Relaxed crystal structures

TbThNi2 (Amm2), relaxed in r2SCAN:
{"group": "Amm2", "cell": {"a": 4.252, "b": 3.638, "c": 10.645}, "sites": [["Tb", "2a", 0, 0, 0], ["Th", "2b", 0.5, 0, 0.2691], ["Ni", "2a", 0, 0, 0.7216], ["Ni", "2b", 0.5, 0, 0.5608]]}

Ho4Ni3Zn (Pmm2), relaxed in r2SCAN:
{"group": "Pmm2", "cell": {"a": 3.675, "b": 4.296, "c": 10.134}, "sites": [["Ho", "1a", 0, 0, 0], ["Ho", "1b", 0, 0.5, 0.2951], ["Ho", "1c", 0.5, 0, 0.5072], ["Ho", "1d", 0.5, 0.5, 0.773], ["Ni", "1a", 0, 0, 0.7127], ["Ni", "1b", 0, 0.5, 0.5707], ["Ni", "1c", 0.5, 0, 0.2128], ["Zn", "1d", 0.5, 0.5, 0.0748]]}

HoThNi2 (Amm2), relaxed in r2SCAN:
{"group": "Amm2", "cell": {"a": 4.298, "b": 3.648, "c": 10.363}, "sites": [["Ho", "2a", 0, 0, 0], ["Th", "2b", 0.5, 0, 0.2713], ["Ni", "2a", 0, 0, 0.7176], ["Ni", "2b", 0.5, 0, 0.5591]]}
